Relaxed structures from a DFT study of interstitial B at the 1/2⟨111⟩ edge dislocation in Ta (Im-3m)

They can include metastable forms and reference structures, such as a clean host or a free molecule. Learned potentials proposed many of the starting structures, and made any amorphous part.

The defect in the dipole's cell (BTa414), relaxed in PBEsol with the first 227 atoms held:
415
Lattice="32.7401 0 0 0.522 27.8847 -2.6796 0 0 8.0389" pbc="T T T"
Ta 11.855 17.828 -1.352
Ta 14.636 17.769 -1.359
Ta 6.124 22.392 -1.351
Ta 14.77 22.425 -1.352
Ta 9.01 22.459 -1.354
Ta 11.891 22.471 -1.352
Ta 6.016 26.922 -1.368
Ta 8.977 27.024 -1.365
Ta 6.289 17.736 -1.341
Ta 9.064 17.816 -1.35
Ta 11.919 27.045 -1.347
Ta 14.866 26.98 -1.337
Ta 6.184 5.792 -0.051
Ta 9.29 5.956 -0.074
Ta 5.526 10.532 -0.064
Ta 8.22 10.731 -0.057
Ta 3.452 1.175 -0.011
Ta 6.456 1.334 -0.024
Ta 15.372 1.312 -0.002
Ta 9.433 1.44 -0.022
Ta 12.394 1.43 0
Ta 24.4 5.441 -0.013
Ta 27.278 5.415 -0.011
Ta 30.16 5.448 -0.01
Ta 0.31 5.53 -0.017
Ta 21.514 5.519 -0.007
Ta 3.221 5.647 -0.031
Ta 18.609 5.633 0.006
Ta 15.654 5.775 0.022
Ta 30.071 10.093 -0.016
Ta 21.73 10.191 0.004
Ta 32.836 10.195 -0.029
Ta 2.827 10.346 -0.049
Ta 18.999 10.337 0.022
Ta 16.301 10.52 0.037
Ta 13.612 10.721 0.035
Ta 10.917 10.816 -0.008
Ta 5.425 15.317 -0.012
Ta 8.166 15.443 -0.017
Ta 13.68 15.44 -0.005
Ta 10.923 15.487 -0.01
Ta 5.278 20.05 0.007
Ta 8.097 20.133 -0.005
Ta 13.757 20.134 -0.019
Ta 10.927 20.164 -0.012
Ta 5.075 24.625 -0.025
Ta 8.014 24.724 -0.022
Ta 13.852 24.733 -0.004
Ta 10.933 24.766 -0.014
Ta 12.561 5.95 0.053
Ta 7.46 8.271 1.176
Ta 10.058 8.4 1.231
Ta 32.152 3.226 1.341
Ta 20.44 3.291 1.316
Ta 2.375 3.358 1.334
Ta 17.459 3.445 1.331
Ta 5.379 3.523 1.317
Ta 14.437 3.62 1.349
Ta 8.407 3.675 1.308
Ta 11.422 3.705 1.332
Ta 26.337 7.727 1.329
Ta 29.168 7.74 1.324
Ta 23.509 7.775 1.338
Ta 31.992 7.807 1.313
Ta 2.052 7.918 1.29
Ta 4.8 8.064 1.252
Ta 1.853 12.686 1.319
Ta 18.179 12.797 1.345
Ta 4.556 12.866 1.307
Ta 7.261 13.045 1.297
Ta 10 13.134 1.318
Ta 7.211 17.77 1.335
Ta 9.994 17.827 1.328
Ta 12.784 17.816 1.326
Ta 7.087 22.419 1.327
Ta 9.971 22.469 1.326
Ta 12.85 22.462 1.329
Ta 4.022 26.824 1.318
Ta 15.854 26.941 1.343
Ta 7.006 26.964 1.311
Ta 9.959 27.041 1.319
Ta 12.899 27.032 1.338
Ta 20.7 7.869 1.353
Ta 17.931 8 1.388
Ta 15.235 8.176 1.435
Ta 15.479 12.982 1.357
Ta 12.756 13.113 1.352
Ta 12.629 8.385 1.503
Ta 4.202 5.692 2.644
Ta 7.202 5.856 2.614
Ta 10.363 5.958 2.646
Ta 1.011 10.242 2.645
Ta 3.728 10.404 2.624
Ta 6.424 10.602 2.617
Ta 9.121 10.777 2.63
Ta 1.449 1.067 2.677
Ta 4.454 1.229 2.664
Ta 16.371 1.258 2.674
Ta 7.45 1.376 2.654
Ta 13.385 1.398 2.68
Ta 10.42 1.453 2.664
Ta 25.359 5.426 2.667
Ta 28.238 5.42 2.67
Ta 22.477 5.488 2.669
Ta 31.122 5.47 2.668
Ta 1.277 5.566 2.659
Ta 19.581 5.592 2.681
Ta 16.645 5.724 2.694
Ta 13.601 5.907 2.734
Ta 30.996 10.12 2.661
Ta 19.905 10.285 2.695
Ta 17.199 10.456 2.713
Ta 14.51 10.66 2.716
Ta 11.815 10.803 2.696
Ta 3.613 15.205 2.676
Ta 6.336 15.366 2.664
Ta 14.595 15.405 2.675
Ta 9.084 15.467 2.664
Ta 11.843 15.481 2.672
Ta 6.216 20.083 2.682
Ta 9.04 20.15 2.671
Ta 14.699 20.112 2.657
Ta 11.871 20.161 2.666
Ta 6.058 24.664 2.655
Ta 8.988 24.746 2.66
Ta 14.828 24.707 2.678
Ta 11.906 24.763 2.67
Ta 8.321 8.349 3.827
Ta 5.696 8.124 3.917
Ta 0.395 3.265 4.02
Ta 3.371 3.411 4.008
Ta 18.457 3.39 4.005
Ta 6.389 3.582 3.99
Ta 15.448 3.561 4.022
Ta 9.412 3.696 3.997
Ta 12.428 3.689 4.02
Ta 27.281 7.724 4.008
Ta 0.189 7.84 3.988
Ta 21.633 7.833 4.026
Ta 24.45 7.754 4.015
Ta 30.111 7.757 4.001
Ta 2.975 7.963 3.957
Ta 10.906 8.393 4.021
Ta 2.755 12.745 3.994
Ta 5.456 12.93 3.983
Ta 16.379 12.921 4.033
Ta 8.17 13.087 3.979
Ta 10.92 13.139 4.009
Ta 13.668 13.081 4.038
Ta 5.37 17.695 4.024
Ta 8.136 17.797 4.011
Ta 10.925 17.831 4.008
Ta 13.711 17.797 4.004
Ta 5.159 22.36 4.012
Ta 8.049 22.442 4.005
Ta 13.809 22.446 4.009
Ta 10.931 22.473 4.006
Ta 5.021 26.875 3.994
Ta 7.993 26.998 3.992
Ta 10.939 27.048 4.005
Ta 13.882 27.01 4.021
Ta 18.849 7.953 4.055
Ta 16.126 8.109 4.093
Ta 13.497 8.335 4.184
Ta 17.372 1.202 5.349
Ta 5.456 1.284 5.339
Ta 8.444 1.413 5.335
Ta 26.318 5.417 5.347
Ta 29.198 5.43 5.35
Ta 23.439 5.462 5.347
Ta 32.085 5.498 5.346
Ta 2.246 5.605 5.333
Ta 5.189 5.74 5.317
Ta 8.249 5.922 5.276
Ta 31.918 10.155 5.336
Ta 1.921 10.292 5.318
Ta 4.627 10.466 5.299
Ta 7.32 10.672 5.3
Ta 10.018 10.806 5.327
Ta 7.25 15.409 5.342
Ta 10.004 15.482 5.346
Ta 12.814 20.15 5.343
Ta 9.983 20.16 5.349
Ta 7.038 24.697 5.336
Ta 9.961 24.76 5.342
Ta 2.45 1.121 5.352
Ta 11.407 1.449 5.353
Ta 14.378 1.357 5.36
Ta 20.549 5.554 5.356
Ta 17.63 5.677 5.368
Ta 14.644 5.837 5.394
Ta 11.507 5.959 5.377
Ta 20.815 10.236 5.369
Ta 18.097 10.394 5.388
Ta 15.404 10.589 5.397
Ta 12.712 10.77 5.39
Ta 4.518 15.263 5.351
Ta 15.508 15.362 5.352
Ta 12.762 15.465 5.354
Ta 7.156 20.11 5.358
Ta 12.879 24.753 5.352
Ta 9.189 8.391 6.52
Ta 3.892 8.011 6.624
Ta 6.586 8.191 6.572
Ta 31.172 3.193 6.699
Ta 1.382 3.31 6.697
Ta 19.451 3.338 6.679
Ta 4.373 3.466 6.682
Ta 16.456 3.501 6.696
Ta 7.401 3.637 6.664
Ta 10.419 3.708 6.684
Ta 13.432 3.663 6.708
Ta 25.393 7.737 6.691
Ta 28.225 7.728 6.686
Ta 22.569 7.802 6.701
Ta 31.052 7.78 6.677
Ta 1.123 7.877 6.66
Ta 19.771 7.909 6.722
Ta 3.656 12.804 6.67
Ta 17.279 12.858 6.708
Ta 6.357 12.991 6.659
Ta 14.575 13.037 6.719
Ta 9.083 13.117 6.666
Ta 11.839 13.132 6.7
Ta 17.023 8.051 6.76
Ta 14.357 8.252 6.83
Ta 11.758 8.401 6.805
Ta 28.196 17.043 -1.372
Ta 25.487 17.116 -1.383
Ta 22.795 17.301 -1.392
Ta 20.106 17.489 -1.383
Ta 17.387 17.645 -1.369
Ta 23.484 22.061 -1.399
Ta 20.539 22.217 -1.38
Ta 17.645 22.334 -1.362
Ta 23.848 26.515 -1.363
Ta 3.031 26.776 -1.361
Ta 30.895 17.217 -1.326
Ta 0.841 17.421 -1.316
Ta 3.546 17.595 -1.327
Ta 26.598 21.878 -1.276
Ta 30.041 21.963 -1.296
Ta 33.07 22.16 -1.333
Ta 3.243 22.284 -1.341
Ta 26.801 26.404 -1.349
Ta 29.773 26.48 -1.344
Ta 32.769 26.619 -1.349
Ta 20.844 26.688 -1.346
Ta 17.839 26.851 -1.337
Ta 27.364 19.397 -0.07
Ta 24.739 19.578 -0.131
Ta 22.077 19.782 -0.082
Ta 19.35 19.932 -0.053
Ta 27.267 0.827 -0.004
Ta 24.334 0.865 -0.018
Ta 30.211 0.895 0.003
Ta 0.451 1.022 -0.002
Ta 21.374 0.991 -0.022
Ta 18.373 1.153 -0.012
Ta 24.496 10.088 -0.008
Ta 27.284 10.053 -0.014
Ta 27.289 14.729 -0.022
Ta 24.542 14.793 -0.038
Ta 30.038 14.8 0.004
Ta 21.83 14.965 -0.03
Ta 32.749 14.963 0.004
Ta 2.71 15.144 -0.002
Ta 19.128 15.143 -0.021
Ta 16.417 15.311 -0.01
Ta 2.504 19.921 0.031
Ta 16.569 20.05 -0.03
Ta 25.765 24.157 0.021
Ta 28.837 24.214 -0.021
Ta 22.731 24.345 -0.01
Ta 31.876 24.345 -0.011
Ta 2.123 24.496 -0.018
Ta 19.731 24.514 -0.003
Ta 16.777 24.643 0.002
Ta 29.927 19.538 0.131
Ta 32.537 19.767 0.053
B 26.285 21.016 1.116
Ta 26.303 3.119 1.328
Ta 29.217 3.143 1.336
Ta 23.386 3.175 1.32
Ta 26.363 12.396 1.322
Ta 29.124 12.418 1.326
Ta 23.609 12.473 1.324
Ta 31.871 12.528 1.328
Ta 20.883 12.625 1.333
Ta 26.383 17.04 1.297
Ta 29.075 17.123 1.347
Ta 23.684 17.219 1.287
Ta 20.995 17.422 1.289
Ta 4.454 17.647 1.35
Ta 18.294 17.595 1.305
Ta 15.555 17.732 1.317
Ta 28.326 21.948 1.334
Ta 24.266 21.998 1.295
Ta 1.314 22.206 1.346
Ta 21.441 22.172 1.313
Ta 4.203 22.321 1.337
Ta 18.593 22.3 1.322
Ta 15.723 22.398 1.326
Ta 27.791 26.419 1.35
Ta 24.838 26.467 1.317
Ta 30.773 26.533 1.339
Ta 21.836 26.638 1.334
Ta 1.031 26.678 1.33
Ta 18.831 26.803 1.34
Ta 31.779 17.302 1.37
Ta 1.735 17.487 1.366
Ta 31.183 22.065 1.359
Ta 25.449 14.753 2.647
Ta 22.723 14.897 2.648
Ta 25.47 19.396 2.568
Ta 22.897 19.695 2.593
Ta 20.234 19.875 2.627
Ta 17.488 20.012 2.648
Ta 25.315 0.843 2.664
Ta 28.246 0.839 2.679
Ta 22.366 0.941 2.655
Ta 31.201 0.931 2.684
Ta 19.375 1.097 2.663
Ta 22.647 10.148 2.68
Ta 25.422 10.067 2.669
Ta 28.213 10.059 2.665
Ta 28.204 14.747 2.667
Ta 30.94 14.855 2.686
Ta 0.906 15.031 2.681
Ta 20.021 15.079 2.656
Ta 17.32 15.256 2.668
Ta 28.056 19.527 2.707
Ta 0.655 19.832 2.728
Ta 3.414 19.967 2.703
Ta 26.848 24.158 2.674
Ta 29.857 24.235 2.693
Ta 23.761 24.288 2.688
Ta 32.869 24.393 2.677
Ta 3.113 24.538 2.663
Ta 20.721 24.463 2.683
Ta 17.757 24.607 2.685
Ta 30.691 19.664 2.778
Ta 25.705 21.902 3.874
Ta 24.36 3.148 4.001
Ta 27.274 3.117 4.01
Ta 21.428 3.248 3.995
Ta 30.192 3.166 4.018
Ta 24.526 12.44 4.002
Ta 27.285 12.393 4.002
Ta 30.042 12.449 4.006
Ta 21.788 12.568 4.008
Ta 32.782 12.577 4.004
Ta 19.078 12.736 4.023
Ta 24.573 17.131 3.995
Ta 27.289 17.076 3.982
Ta 29.992 17.171 4.025
Ta 21.888 17.355 3.974
Ta 32.676 17.366 4.044
Ta 2.637 17.543 4.038
Ta 19.199 17.539 3.984
Ta 16.471 17.691 3.994
Ta 22.519 22.112 3.987
Ta 2.27 22.243 4.029
Ta 19.568 22.258 4.002
Ta 16.681 22.368 4.006
Ta 25.825 26.43 4.008
Ta 28.77 26.44 4.03
Ta 22.843 26.575 4.009
Ta 31.752 26.564 4.021
Ta 2.025 26.722 4.006
Ta 19.834 26.744 4.019
Ta 16.84 26.9 4.025
Ta 29.007 21.938 4.084
Ta 32.079 22.115 4.056
Ta 26.448 19.469 5.248
Ta 23.849 19.646 5.25
Ta 26.289 0.833 5.348
Ta 23.353 0.896 5.337
Ta 20.375 1.043 5.339
Ta 26.353 10.056 5.347
Ta 29.144 10.072 5.344
Ta 26.369 14.745 5.331
Ta 23.63 14.844 5.327
Ta 20.923 15.022 5.332
Ta 18.223 15.199 5.344
Ta 21.172 19.828 5.294
Ta 18.421 19.971 5.32
Ta 15.63 20.082 5.335
Ta 27.784 24.139 5.349
Ta 1.133 24.437 5.35
Ta 21.74 24.391 5.345
Ta 4.103 24.585 5.338
Ta 29.228 0.867 5.362
Ta 32.193 0.974 5.363
Ta 23.571 10.116 5.356
Ta 29.125 14.766 5.352
Ta 31.85 14.902 5.365
Ta 1.811 15.084 5.359
Ta 31.625 19.705 5.424
Ta 1.582 19.874 5.395
Ta 4.35 20.008 5.371
Ta 24.799 24.179 5.356
Ta 30.837 24.255 5.374
Ta 18.736 24.558 5.36
Ta 15.795 24.679 5.36
Ta 29.033 19.475 5.455
Ta 25.332 3.13 6.684
Ta 28.245 3.125 6.693
Ta 22.409 3.209 6.676
Ta 25.444 12.413 6.68
Ta 28.206 12.399 6.682
Ta 22.698 12.523 6.685
Ta 30.96 12.48 6.688
Ta 0.949 12.628 6.681
Ta 19.98 12.68 6.698

The defect in the dipole's cell (BTa414), relaxed in PBEsol with the first 233 atoms held:
415
Lattice="32.7401 0 0 0.522 27.8847 -2.6796 0 0 8.0389" pbc="T T T"
Ta 11.855 17.828 -1.352
Ta 14.636 17.769 -1.359
Ta 14.77 22.425 -1.352
Ta 9.01 22.459 -1.354
Ta 11.891 22.471 -1.352
Ta 6.016 26.922 -1.368
Ta 8.977 27.024 -1.365
Ta 6.289 17.736 -1.341
Ta 9.064 17.816 -1.35
Ta 11.919 27.045 -1.347
Ta 14.866 26.98 -1.337
Ta 6.184 5.792 -0.051
Ta 9.29 5.956 -0.074
Ta 5.526 10.532 -0.064
Ta 8.22 10.731 -0.057
Ta 18.372 1.148 -0.014
Ta 3.452 1.175 -0.011
Ta 6.456 1.334 -0.024
Ta 15.372 1.312 -0.002
Ta 9.433 1.44 -0.022
Ta 12.394 1.43 0
Ta 24.4 5.441 -0.013
Ta 27.278 5.415 -0.011
Ta 30.16 5.448 -0.01
Ta 0.31 5.53 -0.017
Ta 21.514 5.519 -0.007
Ta 3.221 5.647 -0.031
Ta 18.609 5.633 0.006
Ta 15.654 5.775 0.022
Ta 24.496 10.09 -0.008
Ta 27.282 10.057 -0.012
Ta 30.071 10.093 -0.016
Ta 21.73 10.191 0.004
Ta 32.836 10.195 -0.029
Ta 2.827 10.346 -0.049
Ta 18.999 10.337 0.022
Ta 16.301 10.52 0.037
Ta 13.612 10.721 0.035
Ta 10.917 10.816 -0.008
Ta 5.425 15.317 -0.012
Ta 16.416 15.313 -0.011
Ta 8.166 15.443 -0.017
Ta 13.68 15.44 -0.005
Ta 10.923 15.487 -0.01
Ta 8.097 20.133 -0.005
Ta 13.757 20.134 -0.019
Ta 10.927 20.164 -0.012
Ta 16.786 24.638 0.001
Ta 8.014 24.724 -0.022
Ta 13.852 24.733 -0.004
Ta 10.933 24.766 -0.014
Ta 12.561 5.95 0.053
Ta 7.46 8.271 1.176
Ta 10.058 8.4 1.231
Ta 20.44 3.291 1.316
Ta 2.375 3.358 1.334
Ta 17.459 3.445 1.331
Ta 5.379 3.523 1.317
Ta 14.437 3.62 1.349
Ta 8.407 3.675 1.308
Ta 11.422 3.705 1.332
Ta 26.337 7.727 1.329
Ta 29.168 7.74 1.324
Ta 23.509 7.775 1.338
Ta 31.992 7.807 1.313
Ta 2.052 7.918 1.29
Ta 4.8 8.064 1.252
Ta 18.179 12.797 1.345
Ta 4.556 12.866 1.307
Ta 7.261 13.045 1.297
Ta 10 13.134 1.318
Ta 15.557 17.735 1.316
Ta 7.211 17.77 1.335
Ta 9.994 17.827 1.328
Ta 12.784 17.816 1.326
Ta 7.087 22.419 1.327
Ta 15.732 22.398 1.326
Ta 9.971 22.469 1.326
Ta 12.85 22.462 1.329
Ta 15.854 26.941 1.343
Ta 7.006 26.964 1.311
Ta 9.959 27.041 1.319
Ta 12.899 27.032 1.338
Ta 20.7 7.869 1.353
Ta 17.931 8 1.388
Ta 15.235 8.176 1.435
Ta 15.479 12.982 1.357
Ta 12.756 13.113 1.352
Ta 12.629 8.385 1.503
Ta 4.202 5.692 2.644
Ta 7.202 5.856 2.614
Ta 10.363 5.958 2.646
Ta 1.011 10.242 2.645
Ta 3.728 10.404 2.624
Ta 6.424 10.602 2.617
Ta 9.121 10.777 2.63
Ta 4.454 1.229 2.664
Ta 16.371 1.258 2.674
Ta 7.45 1.376 2.654
Ta 13.385 1.398 2.68
Ta 10.42 1.453 2.664
Ta 25.359 5.426 2.667
Ta 28.238 5.42 2.67
Ta 22.477 5.488 2.669
Ta 31.122 5.47 2.668
Ta 1.277 5.566 2.659
Ta 19.581 5.592 2.681
Ta 16.645 5.724 2.694
Ta 13.601 5.907 2.734
Ta 25.423 10.071 2.669
Ta 28.213 10.061 2.667
Ta 30.996 10.12 2.661
Ta 22.649 10.151 2.679
Ta 19.905 10.285 2.695
Ta 17.199 10.456 2.713
Ta 14.51 10.66 2.716
Ta 11.815 10.803 2.696
Ta 17.322 15.259 2.665
Ta 6.336 15.366 2.664
Ta 14.595 15.405 2.675
Ta 9.084 15.467 2.664
Ta 11.843 15.481 2.672
Ta 9.04 20.15 2.671
Ta 14.699 20.112 2.657
Ta 11.871 20.161 2.666
Ta 6.058 24.664 2.655
Ta 8.988 24.746 2.66
Ta 14.828 24.707 2.678
Ta 11.906 24.763 2.67
Ta 8.321 8.349 3.827
Ta 5.696 8.124 3.917
Ta 3.371 3.411 4.008
Ta 18.457 3.39 4.005
Ta 6.389 3.582 3.99
Ta 15.448 3.561 4.022
Ta 9.412 3.696 3.997
Ta 12.428 3.689 4.02
Ta 27.281 7.724 4.008
Ta 0.189 7.84 3.988
Ta 21.633 7.833 4.026
Ta 24.45 7.754 4.015
Ta 30.111 7.757 4.001
Ta 2.975 7.963 3.957
Ta 10.906 8.393 4.021
Ta 2.755 12.745 3.994
Ta 19.079 12.739 4.021
Ta 5.456 12.93 3.983
Ta 16.379 12.921 4.033
Ta 8.17 13.087 3.979
Ta 10.92 13.139 4.009
Ta 13.668 13.081 4.038
Ta 16.476 17.695 3.991
Ta 8.136 17.797 4.011
Ta 10.925 17.831 4.008
Ta 13.711 17.797 4.004
Ta 8.049 22.442 4.005
Ta 13.809 22.446 4.009
Ta 10.931 22.473 4.006
Ta 16.845 26.896 4.022
Ta 7.993 26.998 3.992
Ta 10.939 27.048 4.005
Ta 13.882 27.01 4.021
Ta 18.849 7.953 4.055
Ta 16.126 8.109 4.093
Ta 13.497 8.335 4.184
Ta 17.372 1.202 5.349
Ta 5.456 1.284 5.339
Ta 8.444 1.413 5.335
Ta 26.318 5.417 5.347
Ta 29.198 5.43 5.35
Ta 23.439 5.462 5.347
Ta 32.085 5.498 5.346
Ta 2.246 5.605 5.333
Ta 5.189 5.74 5.317
Ta 8.249 5.922 5.276
Ta 26.352 10.06 5.348
Ta 29.143 10.073 5.346
Ta 31.918 10.155 5.336
Ta 1.921 10.292 5.318
Ta 4.627 10.466 5.299
Ta 7.32 10.672 5.3
Ta 10.018 10.806 5.327
Ta 18.225 15.203 5.339
Ta 7.25 15.409 5.342
Ta 10.004 15.482 5.346
Ta 12.814 20.15 5.343
Ta 15.638 20.085 5.333
Ta 9.983 20.16 5.349
Ta 7.038 24.697 5.336
Ta 9.961 24.76 5.342
Ta 11.407 1.449 5.353
Ta 14.378 1.357 5.36
Ta 20.549 5.554 5.356
Ta 17.63 5.677 5.368
Ta 14.644 5.837 5.394
Ta 11.507 5.959 5.377
Ta 23.571 10.117 5.355
Ta 20.815 10.236 5.369
Ta 18.097 10.394 5.388
Ta 15.404 10.589 5.397
Ta 12.712 10.77 5.39
Ta 4.518 15.263 5.351
Ta 15.508 15.362 5.352
Ta 12.762 15.465 5.354
Ta 7.156 20.11 5.358
Ta 15.805 24.675 5.359
Ta 12.879 24.753 5.352
Ta 9.189 8.391 6.52
Ta 3.892 8.011 6.624
Ta 6.586 8.191 6.572
Ta 1.382 3.31 6.697
Ta 19.451 3.338 6.679
Ta 4.373 3.466 6.682
Ta 16.456 3.501 6.696
Ta 7.401 3.637 6.664
Ta 10.419 3.708 6.684
Ta 13.432 3.663 6.708
Ta 25.393 7.737 6.691
Ta 28.225 7.728 6.686
Ta 22.569 7.802 6.701
Ta 31.052 7.78 6.677
Ta 1.123 7.877 6.66
Ta 19.771 7.909 6.722
Ta 19.98 12.682 6.695
Ta 3.656 12.804 6.67
Ta 17.279 12.858 6.708
Ta 6.357 12.991 6.659
Ta 14.575 13.037 6.719
Ta 9.083 13.117 6.666
Ta 11.839 13.132 6.7
Ta 17.023 8.051 6.76
Ta 14.357 8.252 6.83
Ta 11.758 8.401 6.805
Ta 25.487 17.107 -1.351
Ta 22.792 17.284 -1.372
Ta 20.102 17.483 -1.378
Ta 17.388 17.648 -1.371
Ta 29.827 21.971 -1.372
Ta 20.563 22.208 -1.356
Ta 3.233 22.283 -1.352
Ta 17.657 22.331 -1.355
Ta 6.127 22.391 -1.354
Ta 26.805 26.429 -1.375
Ta 23.831 26.527 -1.359
Ta 29.753 26.461 -1.369
Ta 32.753 26.606 -1.361
Ta 3.026 26.773 -1.366
Ta 28.187 17.086 -1.32
Ta 30.879 17.221 -1.328
Ta 0.834 17.425 -1.323
Ta 3.545 17.595 -1.334
Ta 23.47 22.047 -1.344
Ta 33.03 22.153 -1.347
Ta 20.832 26.687 -1.347
Ta 17.838 26.847 -1.339
Ta 26.403 21.908 -1.052
Ta 24.671 19.529 -0.109
Ta 22.051 19.764 -0.061
Ta 27.271 0.835 -0.015
Ta 24.335 0.868 -0.024
Ta 30.21 0.887 -0.007
Ta 0.448 1.016 -0.005
Ta 21.368 0.988 -0.024
Ta 27.289 14.749 0.003
Ta 24.541 14.801 -0.02
Ta 30.033 14.804 0.011
Ta 21.825 14.955 -0.022
Ta 32.747 14.961 0.002
Ta 2.711 15.144 -0.007
Ta 19.125 15.142 -0.019
Ta 32.518 19.755 0.032
Ta 2.502 19.922 0.011
Ta 19.346 19.926 -0.045
Ta 5.285 20.046 0.001
Ta 16.57 20.052 -0.029
Ta 28.788 24.199 -0.031
Ta 22.726 24.342 0.005
Ta 25.728 24.265 0.032
Ta 31.844 24.32 -0.045
Ta 2.121 24.487 -0.035
Ta 19.745 24.503 0.003
Ta 5.084 24.627 -0.03
Ta 27.275 19.457 0.069
Ta 29.882 19.548 0.107
Ta 26.302 3.124 1.326
Ta 29.219 3.139 1.333
Ta 23.383 3.179 1.318
Ta 32.15 3.227 1.335
Ta 26.365 12.406 1.332
Ta 29.122 12.421 1.332
Ta 23.612 12.478 1.329
Ta 31.869 12.524 1.328
Ta 20.883 12.623 1.335
Ta 1.852 12.686 1.317
Ta 26.385 17.079 1.35
Ta 23.69 17.212 1.32
Ta 20.999 17.418 1.304
Ta 4.457 17.645 1.342
Ta 18.295 17.596 1.307
Ta 27.883 21.938 1.338
Ta 24.546 21.983 1.333
Ta 31.084 22.05 1.298
Ta 1.303 22.2 1.312
Ta 21.539 22.158 1.335
Ta 4.205 22.322 1.322
Ta 18.62 22.294 1.327
Ta 27.791 26.444 1.322
Ta 24.815 26.504 1.334
Ta 30.777 26.535 1.307
Ta 21.822 26.639 1.332
Ta 1.041 26.679 1.314
Ta 4.031 26.83 1.311
Ta 18.833 26.796 1.34
Ta 29.077 17.115 1.356
Ta 31.779 17.29 1.35
Ta 1.74 17.483 1.352
Ta 25.547 19.517 2.589
Ta 22.937 19.682 2.601
Ta 20.257 19.879 2.633
Ta 17.5 20.014 2.648
Ta 29.876 24.301 2.598
Ta 32.881 24.395 2.634
Ta 3.111 24.543 2.645
Ta 28.249 0.845 2.663
Ta 22.357 0.947 2.653
Ta 25.314 0.854 2.658
Ta 31.207 0.935 2.672
Ta 1.454 1.074 2.669
Ta 19.37 1.097 2.663
Ta 25.454 14.774 2.667
Ta 28.206 14.759 2.686
Ta 30.941 14.846 2.688
Ta 22.728 14.898 2.657
Ta 0.909 15.022 2.678
Ta 20.024 15.081 2.659
Ta 3.613 15.203 2.67
Ta 30.766 19.603 2.739
Ta 0.686 19.823 2.702
Ta 3.425 19.965 2.687
Ta 6.219 20.08 2.68
Ta 26.816 24.191 2.659
Ta 23.764 24.272 2.677
Ta 20.739 24.442 2.68
Ta 17.765 24.596 2.684
Ta 28.135 19.494 2.784
Ta 29.271 21.961 3.742
Ta 27.275 3.123 4.007
Ta 21.425 3.25 3.995
Ta 24.36 3.151 3.997
Ta 30.192 3.164 4.016
Ta 0.394 3.268 4.018
Ta 24.529 12.445 4.009
Ta 27.284 12.402 4.013
Ta 30.04 12.448 4.01
Ta 21.791 12.571 4.012
Ta 32.781 12.574 4.004
Ta 27.287 17.089 4.033
Ta 24.589 17.162 4.005
Ta 29.993 17.155 4.033
Ta 21.9 17.354 3.986
Ta 32.683 17.357 4.036
Ta 2.642 17.539 4.03
Ta 19.203 17.542 3.985
Ta 5.371 17.693 4.021
Ta 25.842 21.947 3.996
Ta 22.556 22.105 3.991
Ta 32.148 22.104 3.987
Ta 2.273 22.244 4.005
Ta 19.595 22.251 4.002
Ta 5.164 22.357 4.006
Ta 16.692 22.367 4.006
Ta 25.833 26.434 4.015
Ta 28.78 26.443 4.021
Ta 22.844 26.568 4.005
Ta 31.765 26.564 4.002
Ta 2.03 26.725 3.994
Ta 19.837 26.738 4.015
Ta 5.025 26.879 3.991
Ta 26.292 0.837 5.347
Ta 23.341 0.91 5.337
Ta 20.367 1.044 5.341
Ta 2.453 1.126 5.349
Ta 23.633 14.843 5.336
Ta 20.927 15.023 5.338
Ta 26.432 19.483 5.342
Ta 23.843 19.632 5.263
Ta 21.179 19.828 5.302
Ta 18.432 19.974 5.32
B 27.795 21.576 5.321
Ta 27.796 24.018 5.341
Ta 30.831 24.25 5.322
Ta 1.111 24.431 5.331
Ta 4.099 24.583 5.329
Ta 29.229 0.869 5.353
Ta 32.197 0.974 5.356
Ta 26.37 14.757 5.352
Ta 29.122 14.771 5.371
Ta 31.844 14.9 5.365
Ta 1.806 15.088 5.356
Ta 31.62 19.709 5.397
Ta 1.576 19.876 5.382
Ta 4.348 20.009 5.365
Ta 24.765 24.212 5.357
Ta 21.752 24.382 5.352
Ta 18.754 24.549 5.361
Ta 29.02 19.502 5.461
Ta 25.333 3.13 6.682
Ta 28.248 3.129 6.688
Ta 22.407 3.209 6.677
Ta 31.171 3.195 6.696
Ta 25.446 12.421 6.69
Ta 28.204 12.405 6.691
Ta 22.699 12.521 6.69
Ta 30.955 12.481 6.689
Ta 0.947 12.63 6.68
